Relaxed structures from a DFT study of O3 adsorbed on bare bixbyite Y2O3(111)

They can include metastable forms and reference structures, such as a clean host or a free molecule. Learned potentials proposed many of the starting structures, and made any amorphous part.

A slab (O75Y48), relaxed in r2SCAN+rVV10 with the first 40 atoms held:
123
Lattice="14.9658 0 0 -7.4829 12.9608 0 0 0 25" pbc="T T F"
O -0.028 6.558 5
O -1.793 9.699 5
O 1.81 9.658 5.001
O 3.585 6.307 5.317
O -3.818 6.697 5.316
O 0.222 12.912 5.317
O 9.199 3.11 5.449
O 7.665 6.412 5.45
O 10.955 0.029 5.457
O 5.573 3.434 5.451
O 2.027 3.454 5.459
O 9.457 9.473 5.458
Y 7.277 2.026 5.811
Y 9.565 5.29 5.811
Y 5.596 5.64 5.811
Y -0.003 8.639 5.75
Y -1.866 5.791 5.893
Y 3.393 8.45 5.894
Y -1.538 11.675 5.894
Y 11.103 2.109 6.04
Y 3.754 2.286 6.041
Y 1.62 5.535 6.039
Y 7.582 8.562 6.041
Y -3.504 8.785 6.039
Y 1.873 11.597 6.039
Y 0.318 2.337 6.259
Y -5.621 11.512 6.259
Y 5.294 12.068 6.259
O 1.976 0.774 6.368
O 13.301 1.325 6.368
O 7.161 10.857 6.368
O 5.379 0.816 6.641
O 11.563 4.25 6.64
O 5.496 7.889 6.642
O -0.355 4.382 6.806
O 3.86 10.463 6.805
O -3.515 11.072 6.805
O -1.696 7.598 7.076
O 1.743 7.694 7.076
O -0.058 10.624 7.076
O 7.559 2.276 7.972
O 5.695 5.276 7.969
O 9.212 5.402 7.974
O 10.993 1.897 8.208
O 3.629 2.473 8.207
O 7.816 8.576 8.213
O 2.005 5.125 8.344
O 0.285 2.106 8.438
O -4.043 8.657 8.358
O -5.803 11.659 8.445
O 2.033 12.135 8.353
O 5.504 12.155 8.436
Y 5.579 1.335 8.809
Y 13.134 1.412 8.826
Y 11.013 4.162 8.81
Y 5.837 7.448 8.823
Y 7.172 10.668 8.832
Y 2.131 0.893 8.863
Y -0.001 4.328 9.028
Y 7.485 4.318 9.012
Y -3.744 10.797 9.022
Y 3.737 10.799 9.017
Y 9.11 1.18 9.221
Y 3.952 4.475 9.197
Y 1.824 7.222 9.213
Y 9.383 7.302 9.216
Y -2.122 7.747 9.217
Y 0.305 10.926 9.203
O -0.294 6.515 9.607
O 1.976 9.455 9.586
O -1.686 9.945 9.606
O -2.017 3.5 9.668
O 5.445 9.466 9.682
O -3.444 12.947 9.69
O 7.144 0.062 9.82
O 11.327 6.158 9.818
O 3.96 6.716 9.832
O 5.774 3.228 10.041
O 7.413 6.356 10.047
O 9.286 3.36 10.054
O 13.212 0.934 10.956
O 1.706 1.091 11.005
O 7.539 10.973 10.96
O 0.331 4.23 11.23
O -3.977 10.528 11.238
O 3.621 11.129 11.239
O 3.427 4.314 11.319
O 9.469 0.738 11.391
O 9.57 7.829 11.391
O 1.659 7.349 11.568
O -1.981 7.856 11.681
O 0.312 10.742 11.666
Y 2.176 9.519 11.773
Y -1.867 10.077 11.787
Y -0.302 6.274 11.861
Y 7.383 0.067 11.992
Y -1.636 3.091 11.978
Y 11.201 6.365 11.989
Y 5.602 9.979 11.99
Y -3.988 12.83 11.995
Y 11.565 0.178 12.147
Y 3.788 6.465 12.052
Y 9.017 9.923 12.143
Y 9.367 3 12.222
Y 5.409 3.349 12.207
Y 7.668 6.602 12.215
Y 0.007 0.011 12.273
Y 1.857 2.94 12.255
O -2.079 5.158 12.533
O 7.303 2.22 12.575
O 9.376 5.204 12.573
O 5.758 5.514 12.551
O 3.999 8.58 12.565
O -1.982 12.132 12.572
O 3.817 1.949 12.74
O 11.369 2.314 12.719
O 7.256 8.683 12.718
O -0.003 2.075 13.049
O -5.697 11.903 13.035
O 5.673 11.931 13.027
O 2.287 5.201 13.594
O 0.491 6.382 14.171
O 1.689 6.001 14.509

A slab (O75Y48), relaxed in r2SCAN+rVV10 with the first 40 atoms held:
123
Lattice="14.9658 0 0 -7.4829 12.9608 0 0 0 25" pbc="T T F"
O -0.028 6.558 5
O -1.793 9.699 5
O 1.81 9.658 5.001
O 3.585 6.307 5.317
O -3.818 6.697 5.316
O 0.222 12.912 5.317
O 9.199 3.11 5.449
O 7.665 6.412 5.45
O 10.955 0.029 5.457
O 5.573 3.434 5.451
O 2.027 3.454 5.459
O 9.457 9.473 5.458
Y 7.277 2.026 5.811
Y 9.565 5.29 5.811
Y 5.596 5.64 5.811
Y -0.003 8.639 5.75
Y -1.866 5.791 5.893
Y 3.393 8.45 5.894
Y -1.538 11.675 5.894
Y 11.103 2.109 6.04
Y 3.754 2.286 6.041
Y 1.62 5.535 6.039
Y 7.582 8.562 6.041
Y -3.504 8.785 6.039
Y 1.873 11.597 6.039
Y 0.318 2.337 6.259
Y -5.621 11.512 6.259
Y 5.294 12.068 6.259
O 1.976 0.774 6.368
O 13.301 1.325 6.368
O 7.161 10.857 6.368
O 5.379 0.816 6.641
O 11.563 4.25 6.64
O 5.496 7.889 6.642
O -0.355 4.382 6.806
O 3.86 10.463 6.805
O -3.515 11.072 6.805
O -1.696 7.598 7.076
O 1.743 7.694 7.076
O -0.058 10.624 7.076
O 7.545 2.292 7.97
O 5.678 5.277 7.977
O 9.209 5.406 7.976
O 10.999 1.906 8.208
O 3.627 2.481 8.215
O 7.818 8.574 8.212
O 2.035 12.137 8.345
O 0.284 2.107 8.443
O 2.006 5.129 8.357
O -4.051 8.653 8.353
O -5.804 11.65 8.437
O 5.506 12.156 8.44
Y 2.136 0.878 8.831
Y 5.59 1.329 8.825
Y 11.014 4.163 8.808
Y 5.847 7.459 8.81
Y 7.168 10.671 8.828
Y 13.124 1.402 8.857
Y 0 4.32 9.018
Y 7.476 4.324 9.013
Y -3.746 10.797 9.016
Y 3.727 10.8 9.032
Y 9.102 1.186 9.197
Y 3.947 4.474 9.22
Y 1.83 7.239 9.21
Y 9.382 7.3 9.223
Y -2.139 7.763 9.201
Y 0.308 10.935 9.207
O -0.293 6.527 9.602
O 1.982 9.441 9.608
O -1.7 9.945 9.584
O -2.011 3.508 9.683
O 5.447 9.468 9.676
O -3.443 12.941 9.679
O 7.166 0.076 9.842
O 11.334 6.156 9.822
O 3.966 6.732 9.82
O 9.276 3.38 10.048
O 5.755 3.239 10.052
O 7.407 6.362 10.056
O 13.184 0.942 10.995
O 1.694 1.045 10.959
O 7.54 10.98 10.957
O 0.35 4.255 11.234
O -3.971 10.529 11.237
O 3.62 11.143 11.24
O 9.51 0.81 11.33
O 3.402 4.377 11.392
O 9.584 7.832 11.393
O 0.293 10.732 11.532
O 1.665 7.307 11.674
O -1.979 7.863 11.665
Y -0.318 6.302 11.782
Y 2.179 9.526 11.841
Y -1.859 10.09 11.77
Y -1.624 3.1 11.989
Y 11.211 6.365 11.993
Y 3.857 6.517 11.991
Y 5.608 10.004 11.983
Y -3.965 12.826 11.989
Y 7.468 0.041 12.077
Y 1.863 2.849 12.145
Y 9.019 9.93 12.145
Y 11.503 0.169 12.242
Y 9.355 3.027 12.216
Y 5.409 3.338 12.219
Y 7.678 6.619 12.223
Y 14.956 0.009 12.27
O 4.032 8.592 12.543
O 7.313 2.224 12.567
O -2.037 5.182 12.572
O 9.385 5.223 12.583
O 5.769 5.518 12.578
O -1.952 12.133 12.552
O 3.816 1.942 12.72
O 11.367 2.353 12.719
O 7.261 8.695 12.716
O 0.024 2.081 13.034
O -5.69 11.909 13.026
O 5.678 11.934 13.044
O 1.934 12.501 13.662
O 1.178 10.426 14.028
O 2.22 11.223 14.006

A slab (O75Y48), relaxed in r2SCAN+rVV10 with the first 40 atoms held:
123
Lattice="14.9658 0 0 -7.4829 12.9608 0 0 0 25" pbc="T T F"
O -0.028 6.558 5
O -1.793 9.699 5
O 1.81 9.658 5.001
O 3.585 6.307 5.317
O -3.818 6.697 5.316
O 0.222 12.912 5.317
O 9.199 3.11 5.449
O 7.665 6.412 5.45
O 10.955 0.029 5.457
O 5.573 3.434 5.451
O 2.027 3.454 5.459
O 9.457 9.473 5.458
Y 7.277 2.026 5.811
Y 9.565 5.29 5.811
Y 5.596 5.64 5.811
Y -0.003 8.639 5.75
Y -1.866 5.791 5.893
Y 3.393 8.45 5.894
Y -1.538 11.675 5.894
Y 11.103 2.109 6.04
Y 3.754 2.286 6.041
Y 1.62 5.535 6.039
Y 7.582 8.562 6.041
Y -3.504 8.785 6.039
Y 1.873 11.597 6.039
Y 0.318 2.337 6.259
Y -5.621 11.512 6.259
Y 5.294 12.068 6.259
O 1.976 0.774 6.368
O 13.301 1.325 6.368
O 7.161 10.857 6.368
O 5.379 0.816 6.641
O 11.563 4.25 6.64
O 5.496 7.889 6.642
O -0.355 4.382 6.806
O 3.86 10.463 6.805
O -3.515 11.072 6.805
O -1.696 7.598 7.076
O 1.743 7.694 7.076
O -0.058 10.624 7.076
O 7.556 2.278 7.976
O 5.692 5.275 7.971
O 9.211 5.4 7.976
O 10.996 1.898 8.211
O 3.63 2.476 8.209
O 7.814 8.574 8.214
O 2.007 5.125 8.346
O 0.288 2.11 8.44
O -4.048 8.654 8.357
O -5.804 11.656 8.443
O 2.032 12.137 8.353
O 5.504 12.157 8.437
Y 5.578 1.335 8.809
Y 13.136 1.412 8.828
Y 11.015 4.162 8.809
Y 5.835 7.449 8.825
Y 7.171 10.666 8.831
Y 2.131 0.889 8.857
Y 0.003 4.328 9.032
Y 7.486 4.319 9.013
Y -3.746 10.796 9.018
Y 3.737 10.801 9.016
Y 9.111 1.18 9.222
Y 3.956 4.48 9.197
Y 1.83 7.221 9.207
Y 9.38 7.3 9.22
Y -2.132 7.751 9.21
Y 0.305 10.926 9.201
O -0.301 6.519 9.609
O 1.976 9.454 9.584
O -1.687 9.946 9.602
O -2.01 3.505 9.676
O 5.442 9.466 9.679
O -3.443 12.944 9.683
O 7.144 0.062 9.822
O 11.326 6.154 9.819
O 3.962 6.711 9.842
O 5.768 3.233 10.048
O 9.286 3.36 10.055
O 7.407 6.352 10.052
O 13.218 0.936 10.956
O 1.703 1.066 10.995
O 7.537 10.966 10.959
O 0.353 4.249 11.24
O -3.977 10.524 11.234
O 3.617 11.13 11.237
O 3.426 4.314 11.33
O 9.47 0.739 11.392
O 9.569 7.821 11.393
O 1.661 7.336 11.532
O -1.992 7.86 11.674
O 0.312 10.738 11.665
Y -0.326 6.306 11.841
Y 2.18 9.52 11.77
Y -1.87 10.079 11.782
Y 7.386 0.063 11.993
Y -1.627 3.098 11.983
Y 11.194 6.357 11.991
Y 5.603 9.976 11.989
Y -3.99 12.812 11.989
Y 11.569 0.18 12.144
Y 3.78 6.468 12.077
Y 9.015 9.917 12.144
Y 1.874 2.909 12.242
Y 9.373 2.997 12.223
Y 5.423 3.34 12.216
Y 7.666 6.602 12.219
Y -7.474 12.959 12.27
O -2.062 5.168 12.543
O 7.31 2.216 12.583
O 9.373 5.2 12.578
O 5.749 5.511 12.566
O 3.996 8.579 12.552
O -1.981 12.128 12.572
O 3.833 1.935 12.719
O 11.379 2.32 12.716
O 7.252 8.679 12.72
O 0.009 2.071 13.044
O -5.697 11.894 13.034
O 5.672 11.929 13.025
O 2.373 5.033 13.661
O 1.123 5.422 14.007
O 0.952 6.722 14.029

A slab (O75Y48), relaxed in r2SCAN+rVV10 with the first 40 atoms held:
123
Lattice="14.9658 0 0 -7.4829 12.9608 0 0 0 25" pbc="T T F"
O -0.028 6.558 5
O -1.793 9.699 5
O 1.81 9.658 5.001
O 3.585 6.307 5.317
O -3.818 6.697 5.316
O 0.222 12.912 5.317
O 9.199 3.11 5.449
O 7.665 6.412 5.45
O 10.955 0.029 5.457
O 5.573 3.434 5.451
O 2.027 3.454 5.459
O 9.457 9.473 5.458
Y 7.277 2.026 5.811
Y 9.565 5.29 5.811
Y 5.596 5.64 5.811
Y -0.003 8.639 5.75
Y -1.866 5.791 5.893
Y 3.393 8.45 5.894
Y -1.538 11.675 5.894
Y 11.103 2.109 6.04
Y 3.754 2.286 6.041
Y 1.62 5.535 6.039
Y 7.582 8.562 6.041
Y -3.504 8.785 6.039
Y 1.873 11.597 6.039
Y 0.318 2.337 6.259
Y -5.621 11.512 6.259
Y 5.294 12.068 6.259
O 1.976 0.774 6.368
O 13.301 1.325 6.368
O 7.161 10.857 6.368
O 5.379 0.816 6.641
O 11.563 4.25 6.64
O 5.496 7.889 6.642
O -0.355 4.382 6.806
O 3.86 10.463 6.805
O -3.515 11.072 6.805
O -1.696 7.598 7.076
O 1.743 7.694 7.076
O -0.058 10.624 7.076
O 7.559 2.274 7.973
O 5.697 5.276 7.968
O 9.216 5.402 7.973
O 10.993 1.897 8.209
O 3.63 2.469 8.207
O 7.814 8.576 8.213
O 2.003 5.121 8.346
O 0.285 2.102 8.442
O -4.041 8.659 8.361
O -5.803 11.664 8.447
O 2.034 12.139 8.355
O 5.505 12.155 8.435
Y 5.58 1.336 8.806
Y 13.132 1.409 8.819
Y 11.014 4.166 8.807
Y 5.827 7.445 8.827
Y 7.171 10.665 8.827
Y 2.131 0.9 8.858
Y 0.003 4.331 9.028
Y 7.488 4.322 9.004
Y -3.743 10.793 9.018
Y 3.736 10.799 9.015
Y 9.109 1.183 9.219
Y 3.953 4.478 9.191
Y 1.823 7.224 9.217
Y 9.383 7.304 9.214
Y -2.117 7.743 9.216
Y 0.306 10.927 9.198
O -0.297 6.505 9.615
O 1.976 9.464 9.58
O -1.685 9.944 9.609
O -2.017 3.496 9.669
O 5.444 9.466 9.681
O -3.455 12.952 9.698
O 7.14 0.062 9.822
O 11.329 6.159 9.816
O 3.951 6.704 9.841
O 5.787 3.228 10.036
O 7.411 6.354 10.043
O 9.287 3.361 10.053
O 13.218 0.926 10.952
O 1.716 1.119 11.029
O 7.539 10.974 10.957
O 0.34 4.218 11.236
O -3.973 10.534 11.24
O 3.628 11.13 11.241
O 3.439 4.273 11.305
O 9.467 0.74 11.392
O 9.566 7.832 11.382
O 1.646 7.368 11.555
O -1.977 7.86 11.695
O 0.311 10.748 11.673
Y 2.174 9.512 11.768
Y -1.864 10.074 11.787
Y -0.29 6.275 11.879
Y 7.387 0.068 11.991
Y -1.656 3.101 11.957
Y 11.201 6.37 11.988
Y 5.596 9.962 11.985
Y -3.993 12.806 11.987
Y 11.562 0.178 12.138
Y 3.737 6.447 12.083
Y 9.014 9.915 12.14
Y 9.37 3.007 12.22
Y 5.436 3.37 12.194
Y 7.663 6.605 12.209
Y 1.865 2.981 12.295
Y -7.477 12.948 12.257
O -2.081 5.152 12.509
O 5.749 5.519 12.545
O 7.309 2.224 12.58
O 9.371 5.207 12.572
O 3.999 8.568 12.552
O -1.986 12.139 12.58
O 3.836 1.947 12.741
O 11.371 2.315 12.709
O 7.255 8.686 12.72
O -0.007 2.072 13.047
O -5.702 11.901 13.027
O 5.673 11.929 13.028
O 2.302 5.127 13.543
O 0.459 6.235 14.225
O 1.62 5.775 14.585

A slab (O75Y48), relaxed in r2SCAN+rVV10 with the first 40 atoms held:
123
Lattice="14.9658 0 0 -7.4829 12.9608 0 0 0 25" pbc="T T F"
O -0.028 6.558 5
O -1.793 9.699 5
O 1.81 9.658 5.001
O 3.585 6.307 5.317
O -3.818 6.697 5.316
O 0.222 12.912 5.317
O 9.199 3.11 5.449
O 7.665 6.412 5.45
O 10.955 0.029 5.457
O 5.573 3.434 5.451
O 2.027 3.454 5.459
O 9.457 9.473 5.458
Y 7.277 2.026 5.811
Y 9.565 5.29 5.811
Y 5.596 5.64 5.811
Y -0.003 8.639 5.75
Y -1.866 5.791 5.893
Y 3.393 8.45 5.894
Y -1.538 11.675 5.894
Y 11.103 2.109 6.04
Y 3.754 2.286 6.041
Y 1.62 5.535 6.039
Y 7.582 8.562 6.041
Y -3.504 8.785 6.039
Y 1.873 11.597 6.039
Y 0.318 2.337 6.259
Y -5.621 11.512 6.259
Y 5.294 12.068 6.259
O 1.976 0.774 6.368
O 13.301 1.325 6.368
O 7.161 10.857 6.368
O 5.379 0.816 6.641
O 11.563 4.25 6.64
O 5.496 7.889 6.642
O -0.355 4.382 6.806
O 3.86 10.463 6.805
O -3.515 11.072 6.805
O -1.696 7.598 7.076
O 1.743 7.694 7.076
O -0.058 10.624 7.076
O 7.537 2.301 7.965
O 5.673 5.28 7.973
O 9.212 5.41 7.972
O 11.009 1.902 8.209
O 3.623 2.483 8.21
O 7.82 8.573 8.21
O 2.043 12.137 8.348
O 1.992 5.132 8.367
O -4.053 8.656 8.356
O -5.804 11.653 8.437
O 5.516 12.152 8.438
O 0.272 2.099 8.45
Y 2.142 0.882 8.818
Y 5.594 1.329 8.825
Y 11.014 4.163 8.809
Y 5.846 7.447 8.799
Y 7.177 10.668 8.81
Y 13.116 1.384 8.868
Y -0.006 4.321 9.027
Y 7.475 4.327 9.006
Y -3.739 10.8 9.014
Y 3.726 10.805 9.024
Y 9.094 1.192 9.179
Y 3.941 4.477 9.212
Y 1.826 7.258 9.214
Y 9.385 7.299 9.22
Y -2.139 7.765 9.198
Y 0.308 10.932 9.216
O -0.294 6.531 9.607
O 2.002 9.46 9.622
O -1.703 9.945 9.577
O 12.948 3.47 9.722
O 5.458 9.458 9.665
O -3.447 12.949 9.681
O 7.165 0.07 9.832
O 11.339 6.151 9.822
O 3.96 6.735 9.813
O 5.749 3.244 10.042
O 9.273 3.401 10.029
O 7.405 6.365 10.052
O 13.139 0.855 11.046
O 1.69 1.06 10.952
O 7.529 10.994 10.951
O 0.342 4.263 11.243
O -3.972 10.546 11.233
O 9.5 0.838 11.285
O 3.698 11.152 11.251
O 3.392 4.377 11.377
O 9.582 7.838 11.387
O 0.279 10.707 11.557
O 1.66 7.333 11.698
O -1.988 7.864 11.666
Y -0.32 6.315 11.788
Y -1.85 10.092 11.765
Y 2.191 9.576 11.877
Y 5.617 9.931 11.903
Y -1.652 3.105 12.021
Y 11.209 6.368 11.993
Y 3.84 6.511 11.984
Y -3.94 12.825 11.991
Y 7.487 0.027 12.08
Y 1.872 2.872 12.144
Y 9.029 9.938 12.127
Y 0.064 0.052 12.204
Y 9.336 3.037 12.197
Y 5.412 3.337 12.21
Y 7.677 6.615 12.217
Y 11.348 0.211 12.26
O 7.304 2.228 12.549
O 4.064 8.58 12.507
O -2.038 5.184 12.582
O 9.377 5.231 12.579
O 5.763 5.52 12.569
O -1.945 12.139 12.565
O 3.81 1.949 12.716
O 11.341 2.363 12.735
O 7.266 8.705 12.709
O 0.026 2.076 13.024
O -5.698 11.925 13.017
O 5.674 11.944 13.072
O 1.875 12.413 13.543
O 1.895 10.263 14.225
O 1.689 11.495 14.587
